Relaxed surfaces of Tm2Ir2Cu (Immm)

Miller indices refer to the conventional cell with roughly a = 4.2 Å, b = 5.7 Å, c = 8.1 Å. A slab's termination, or an adsorbate's site, needn't be the most stable one. Unless it was free, the lattice is the bulk crystal's, which may come from another functional.

A (001) slab (4 Cu, 8 Ir and 8 Tm atoms), relaxed in r2SCAN:
20
Lattice="4.1399 0 0 0 5.6558 0 0 0 30.5813" pbc="T T F"
Tm 0 0 7.89
Cu 0 2.828 9.137
Ir 2.07 1.394 9.265
Ir 2.07 4.262 9.265
Tm 0 0 10.938
Tm 2.07 2.828 11.626
Cu 2.07 0 13.326
Ir 0 1.536 13.295
Ir 0 4.12 13.295
Tm 2.07 2.828 14.928
Tm 0 0 15.654
Ir 2.07 1.292 17.286
Cu 0 2.828 17.255
Ir 2.07 4.364 17.286
Tm 0 0 18.955
Tm 2.07 2.828 19.643
Ir 0 1.434 21.317
Ir 0 4.222 21.317
Cu 2.07 0 21.445
Tm 2.07 2.828 22.691

A (112) slab (6 Cu, 12 Ir and 12 Tm atoms), relaxed in r2SCAN:
30
Lattice="5.3159 0 0 -1.3967 6.8684 0 0 0 29.2879" pbc="T T F"
Ir -0.625 5.759 7.879
Tm 3.441 3.287 8.031
Cu 0.709 1.35 8.352
Tm 2.174 6.474 8.541
Ir 0.844 3.862 8.866
Ir 2.502 1.776 10.142
Tm -0.336 5.984 10.563
Cu 2.437 4.252 10.813
Tm -0.141 2.463 11.015
Ir 2.404 6.754 11.395
Ir 4.03 4.54 12.797
Tm 2.691 1.956 13.119
Cu 0.108 0.182 13.372
Tm 1.452 5.282 13.587
Ir 0.1 2.69 13.948
Ir 1.734 0.511 15.34
Tm 4.301 4.788 15.7
Cu 1.726 3.019 15.916
Tm 4.458 1.246 16.169
Ir 1.723 5.53 16.491
Ir 3.349 3.316 17.893
Tm 1.974 0.738 18.273
Cu 3.316 5.818 18.475
Tm 0.773 4.085 18.724
Ir 4.647 1.426 19.145
Ir -0.407 6.208 20.421
Tm 3.579 3.595 20.747
Cu 1.125 1.852 20.936
Tm 2.312 6.783 21.257
Ir 1.062 4.311 21.409

A (101) slab (8 Cu, 16 Ir and 16 Tm atoms), relaxed in r2SCAN:
40
Lattice="5.3159 0 0 -0.7015 9.5782 0 0 0 30.0047" pbc="T T F"
Cu 2.699 5.03 8.019
Tm 3.355 2.122 8.511
Tm 0.33 6.862 8.494
Ir 4.734 4.455 9.434
Ir 3.045 7.1 9.441
Ir 0.84 2.351 9.567
Ir 1.766 9.303 9.567
Tm 4.496 9.507 10.549
Tm 2.177 4.693 10.652
Cu 4.696 6.282 11.293
Cu 2.426 1.519 11.367
Tm 4.995 3.12 12.048
Tm 1.982 7.933 12.026
Ir 4.706 8.103 13.123
Ir 4.056 0.723 13.187
Ir 2.408 3.317 13.216
Ir 1.002 5.511 13.163
Tm 3.754 5.698 14.227
Tm 1.46 0.913 14.257
Cu 4.049 2.517 15.028
Cu 1.003 7.336 14.977
Tm 3.592 8.939 15.747
Tm 1.297 4.155 15.778
Ir 4.05 4.341 16.841
Ir 2.644 6.536 16.789
Ir 0.996 9.129 16.818
Ir 0.346 1.75 16.882
Tm 3.069 1.919 17.978
Tm 0.056 6.733 17.956
Cu 2.626 8.333 18.638
Cu 0.355 3.57 18.711
Tm 2.874 5.16 19.353
Tm 0.555 0.346 19.456
Ir 3.286 0.549 20.437
Ir 4.212 7.502 20.438
Ir 2.007 2.753 20.564
Ir 0.317 5.398 20.57
Tm 4.721 2.99 21.511
Tm 1.697 7.73 21.493
Cu 2.352 4.823 21.985

A (011) slab (6 Cu, 12 Ir and 12 Tm atoms), relaxed in r2SCAN:
30
Lattice="4.1399 0 0 0 9.7927 0 0 0 29.1513" pbc="T T F"
Cu 0 1.578 7.986
Tm 2.07 3.596 8.908
Ir 2.07 0.784 9.004
Tm 0 8.442 9.049
Ir 0 5.615 9.058
Tm 0 1.381 10.904
Tm 2.07 6.225 10.881
Ir 2.07 9.01 11.005
Ir 0 4.123 11.096
Cu 0 8.137 12.238
Cu 2.07 3.277 12.281
Ir 0 2.373 13.528
Ir 2.07 7.276 13.507
Tm 2.07 0.279 13.622
Tm 0 5.184 13.654
Tm 2.07 2.973 15.529
Tm 0 7.861 15.497
Ir 0 0.88 15.624
Ir 2.07 5.77 15.645
Cu 0 4.909 16.913
Cu 2.07 9.769 16.87
Ir 2.07 4.035 18.147
Ir 0 8.923 18.056
Tm 0 1.872 18.247
Tm 2.07 6.82 18.27
Ir 2.07 2.469 20.147
Tm 0 4.603 20.102
Ir 0 7.43 20.093
Tm 2.07 9.449 20.244
Cu 0 1.675 21.166

A (103) slab (12 Cu, 24 Ir and 24 Tm atoms), relaxed in r2SCAN:
60
Lattice="7.908 0 0 -3.863 10.5636 0 0 0 28.7442" pbc="T T F"
Cu 0.789 8.791 8.054
Tm 3.821 4.609 8.57
Tm -1.908 9.795 8.614
Ir 0.174 1.391 8.919
Ir 1.2 4.091 8.913
Ir 2.146 6.765 8.863
Ir 3.149 9.409 8.866
Tm 5.285 0.963 9.113
Tm -0.553 6.311 9.099
Cu 2.365 2.102 9.841
Cu 4.364 7.428 9.828
Tm -0.535 3.22 10.776
Tm 1.499 8.518 10.839
Ir 4.472 2.975 10.92
Ir 5.359 5.378 10.888
Ir 3.372 0.084 10.991
Ir -1.447 8.249 10.961
Tm 2.35 5.146 11.245
Tm -3.525 10.441 11.244
Cu -0.404 6.193 12.127
Cu 5.499 0.939 12.157
Tm 2.688 2.002 12.945
Tm 4.696 7.28 12.939
Ir -0.24 1.732 13.307
Ir 0.676 4.146 13.288
Ir 1.771 7.019 13.304
Ir 2.707 9.446 13.323
Tm 5.663 3.878 13.47
Tm -0.212 9.177 13.512
Cu 2.855 4.953 14.353
Cu -3.025 10.253 14.392
Tm 0.042 6.029 15.233
Tm 5.939 0.764 15.274
Ir 3.934 2.91 15.437
Ir 5.032 5.759 15.421
Ir -1.94 8.186 15.44
Ir 3.018 0.496 15.456
Tm 1.005 2.64 15.799
Tm 3.042 7.926 15.805
Cu 6.102 3.703 16.587
Cu 0.235 9.013 16.617
Tm 3.356 4.764 17.501
Tm -2.519 10.06 17.499
Ir 7.13 1.666 17.824
Ir 0.322 4.558 17.753
Ir 1.277 6.957 17.783
Tm -1.668 6.688 17.905
Ir 2.38 9.827 17.856
Tm 4.229 1.422 17.968
Cu 1.328 2.54 18.903
Cu 3.375 7.777 18.917
Tm 6.316 3.679 19.632
Tm 0.384 8.895 19.645
Ir 2.494 0.551 19.831
Ir 3.52 3.251 19.826
Ir 4.589 5.797 19.879
Ir -2.315 8.44 19.881
Tm 1.739 5.411 20.13
Tm 7.781 0.033 20.175
Cu -0.958 6.414 20.69

A (100) slab (6 Cu, 12 Ir and 12 Tm atoms), relaxed in r2SCAN:
30
Lattice="5.6558 0 0 0 7.9943 0 0 0 25.6497" pbc="T T F"
Tm 0 2.212 7.699
Cu 2.828 3.997 7.668
Tm 0 5.782 7.699
Ir 1.548 0 7.825
Ir 4.108 0 7.825
Ir 1.28 3.997 9.62
Ir 4.376 3.997 9.62
Tm 2.828 1.629 9.727
Tm 2.828 6.366 9.727
Cu 0 0 9.815
Cu 2.828 3.997 11.713
Tm 0 2.353 11.772
Tm 0 5.641 11.772
Ir 1.524 0 11.878
Ir 4.132 0 11.878
Ir 1.304 3.997 13.771
Ir 4.351 3.997 13.771
Cu 0 0 13.936
Tm 2.828 1.644 13.878
Tm 2.828 6.35 13.878
Cu 2.828 3.997 15.835
Tm 0 2.369 15.922
Tm 0 5.626 15.922
Ir 1.548 0 16.029
Ir 4.108 0 16.029
Ir 1.28 3.997 17.825
Ir 4.376 3.997 17.825
Cu 0 0 17.982
Tm 2.828 1.785 17.951
Tm 2.828 6.209 17.951
